Relaxed structures from a DFT study of these cases:
- tetrakis(dimethylamido)zirconium adsorbed on a full inhibitor layer of bis(dimethylamino)dimethylsilane (bound by SiMe2(NMe2)2 → SiC4H12N* + C2H6N*; 1.3 per nm²) on bare W(110)
- the reaction Zr(NMe2)4 → C8H23N4Zr* + H* (by C-H scission; Zr(NMe2)4 = tetrakis(dimethylamido)zirconium) at a full inhibitor layer of bis(dimethylamino)dimethylsilane (bound by SiMe2(NMe2)2 → SiC4H12N* + C2H6N*; 1.3 per nm²) on bare W(110)
- the reaction Zr(NMe2)4 → Zr(NMe2)3* + NMe2* (Zr(NMe2)4 = tetrakis(dimethylamido)zirconium) at a full inhibitor layer of bis(dimethylamino)dimethylsilane (bound by SiMe2(NMe2)2 → SiC4H12N* + C2H6N*; 1.3 per nm²) on bare W(110)
- the reaction [C4H12NSi]* + Zr(NMe2)4 → NMe2* + [C4H12NSi]Zr(NMe2)3* (Zr(NMe2)4 = tetrakis(dimethylamido)zirconium) at a full inhibitor layer of bis(dimethylamino)dimethylsilane (bound by SiMe2(NMe2)2 → SiC4H12N* + C2H6N*; 1.3 per nm²) on bare W(110)
- tetrakis(dimethylamido)zirconium adsorbed on a full inhibitor layer of bis(dimethylamino)dimethylsilane (bound by SiMe2(NMe2)2 → SiC4H12N* + C2H6N*; 1.3 per nm²), less one molecule per cell, on bare W(110)
- the reaction Zr(NMe2)4 → C8H23N4Zr* + H* (by C-H scission; Zr(NMe2)4 = tetrakis(dimethylamido)zirconium) at a full inhibitor layer of bis(dimethylamino)dimethylsilane (bound by SiMe2(NMe2)2 → SiC4H12N* + C2H6N*; 1.3 per nm²), less one molecule per cell, on bare W(110)

They can include metastable forms and reference structures, such as a clean host or a free molecule. Learned potentials proposed many of the starting structures, and made any amorphous part.

A slab (C14H42N6SiW84Zr), relaxed in r2SCAN+rVV10 with the first 42 atoms held:
148
Lattice="12.9382 0 0 -5.9863 11.47 0 0 0 25" pbc="T T F"
W 3.862 0.273 6
W 11.586 0.819 6
W 6.373 1.365 6
W 1.159 1.912 6
W 8.883 2.458 6
W 3.669 3.004 6
W -1.545 3.55 6
W 6.179 4.096 6
W 0.965 4.643 6
W 8.69 5.189 6
W 3.476 5.735 6
W -1.738 6.281 6
W 5.986 6.827 6
W 0.772 7.374 6
W 8.497 7.92 6
W 3.283 8.466 6
W -1.931 9.012 6
W 5.793 9.558 6
W 0.579 10.104 6
W -4.635 10.651 6
W 3.09 11.197 6
W 0 0 8.235
W 7.724 0.546 8.235
W 2.51 1.092 8.235
W 10.235 1.639 8.235
W 5.021 2.185 8.235
W -0.193 2.731 8.235
W 7.531 3.277 8.235
W 2.317 3.823 8.235
W 10.042 4.37 8.235
W 4.828 4.916 8.235
W -0.386 5.462 8.235
W 7.338 6.008 8.235
W 2.124 6.554 8.235
W -3.09 7.101 8.235
W 4.635 7.647 8.235
W -0.579 8.193 8.235
W 7.145 8.739 8.235
W 1.931 9.285 8.235
W -3.283 9.832 8.235
W 4.441 10.378 8.235
W -0.772 10.924 8.235
W -1.743 6.289 10.449
W 3.853 0.273 10.471
W 11.594 0.816 10.498
W 6.384 1.375 10.474
W 1.16 1.926 10.474
W 8.883 2.439 10.469
W 3.656 2.98 10.476
W -1.539 3.558 10.475
W 6.184 4.103 10.478
W 0.958 4.627 10.48
W 8.682 5.177 10.482
W 3.469 5.729 10.461
W 5.992 6.833 10.471
W 0.776 7.376 10.46
W 8.487 7.915 10.475
W 3.301 8.48 10.468
W -1.931 9.013 10.463
W 5.794 9.559 10.462
W 0.578 10.122 10.464
W -4.625 10.668 10.488
W 3.087 11.193 10.485
W 10.222 1.654 12.605
W 5.004 2.194 12.591
W 10.045 4.354 12.587
W 4.762 4.918 12.595
W -0.333 5.513 12.639
W 2.162 6.623 12.609
W -3.079 7.084 12.63
W 4.65 7.664 12.609
W -0.549 8.206 12.618
W 7.152 8.708 12.626
W -3.274 9.771 12.627
W -0.746 10.915 12.571
W -5.978 11.456 12.605
W 7.717 0.596 12.731
W 7.483 3.324 12.709
W 2.292 3.814 12.687
W 7.355 6.01 12.726
W 1.929 9.297 12.653
W 2.558 1.06 12.805
W -0.231 2.7 12.823
W 4.459 10.382 12.788
H -2.076 5.696 13.675
C 0.561 4.22 14.352
N 7.267 4.664 14.476
H 1.671 4.308 14.663
H 5.104 4.543 14.711
H 0.169 5.217 14.719
H 7.494 1.439 14.766
H -2.776 9.941 14.79
Si 2.498 10.411 14.862
H 4.967 0.045 15.02
N 2.91 0.566 15.015
N -0.142 3.099 14.957
H 9.318 4.77 14.967
H 10.405 1.148 15.114
N 4.338 10.517 15.052
H -4.469 10.448 15.155
H 4.648 1.775 15.274
C 6.046 4.648 15.287
H 4.508 8.44 15.422
C -3.425 10.666 15.361
H 11.933 0.343 15.474
C 7.786 0.618 15.471
C 4.278 0.766 15.499
H -1.824 4.242 15.476
C 8.352 4.721 15.467
C 10.85 0.284 15.623
H 6.009 9.354 15.596
Zr 1.707 2.259 15.702
C 4.931 9.381 15.78
C -1.135 3.529 15.938
H 2.3 5.601 15.94
H 5.97 5.566 15.882
H 6.876 0.386 16.027
H 6.039 3.78 15.963
H 8.499 1.097 16.146
H 8.328 3.832 16.112
H 8.266 5.619 16.095
H 2.27 8.248 16.139
H 0.817 9.238 16.223
H 11.241 2.675 16.305
C 1.909 9.269 16.259
H -3.194 10.44 16.412
H 4.343 0.597 16.585
H 10.629 0.353 16.699
N 2.783 3.702 16.747
H -0.65 4.021 16.791
C 2.822 5.15 16.786
H 3.855 5.526 16.758
H 4.742 9.475 16.858
H -5.45 10.737 16.892
H 2.216 9.651 17.24
N 0.897 1.294 17.377
H 4.662 3.379 17.688
H 2.366 5.536 17.711
C -5.48 11.417 17.738
C 3.592 3.169 17.832
H 3.47 2.087 17.926
H 6.434 11.395 18.139
H 0.929 3.182 18.343
C 0.621 2.152 18.525
H -4.827 11.01 18.526
H -0.453 2.156 18.765
H 3.3 3.61 18.797
H 1.149 1.796 19.423
